Relaxed crystal structures

AuSbF6 (P-1), relaxed in r2SCAN:
{"group": "P-1", "cell": {"a": 5.045, "b": 4.987, "c": 6.756, "alpha": 60.6, "beta": 76.05, "gamma": 62.41}, "sites": [["Au", "1a", 0, 0, 0], ["Sb", "1f", 0.5, 0, 0.5], ["F", "2i", 0.2156, 0.1073, 0.3084], ["F", "2i", 0.1811, 0.2103, 0.6747], ["F", "2i", 0.5232, 0.4157, 0.3031]]}

AuSbF6 (R-3), relaxed in r2SCAN:
{"group": "R-3", "cell": {"a": 5.138, "c": 16.887}, "sites": [["Au", "3a", 0, 0, 0], ["Sb", "3b", 0, 0, 0.5], ["F", "18f", 0.035, 0.3639, 0.2324]]}

AuSbF6 (P-1), relaxed in PBE0:
{"group": "P-1", "cell": {"a": 6.06, "b": 6.17, "c": 6.143, "alpha": 63.1, "beta": 76.77, "gamma": 54.3}, "sites": [["Au", "1a", 0, 0, 0], ["Sb", "1f", 0.5, 0, 0.5], ["F", "2i", 0.2467, 0.0787, 0.3032], ["F", "2i", 0.2126, 0.1591, 0.7096], ["F", "2i", 0.4372, 0.3695, 0.3053]]}

AuSbF6 (R-3), relaxed in PBE0:
{"group": "R-3", "cell": {"a": 5.844, "c": 15.754}, "sites": [["Au", "3a", 0, 0, 0], ["Sb", "3b", 0, 0, 0.5], ["F", "18f", 0.0517, 0.424, 0.2361]]}

PdSnF6 (R-3), relaxed in r2SCAN:
{"group": "R-3", "cell": {"a": 5.182, "c": 14.554}, "sites": [["Pd", "3a", 0, 0, 0], ["Sn", "3b", 0, 0, 0.5], ["F", "18f", 0.0182, 0.3605, 0.2454]]}
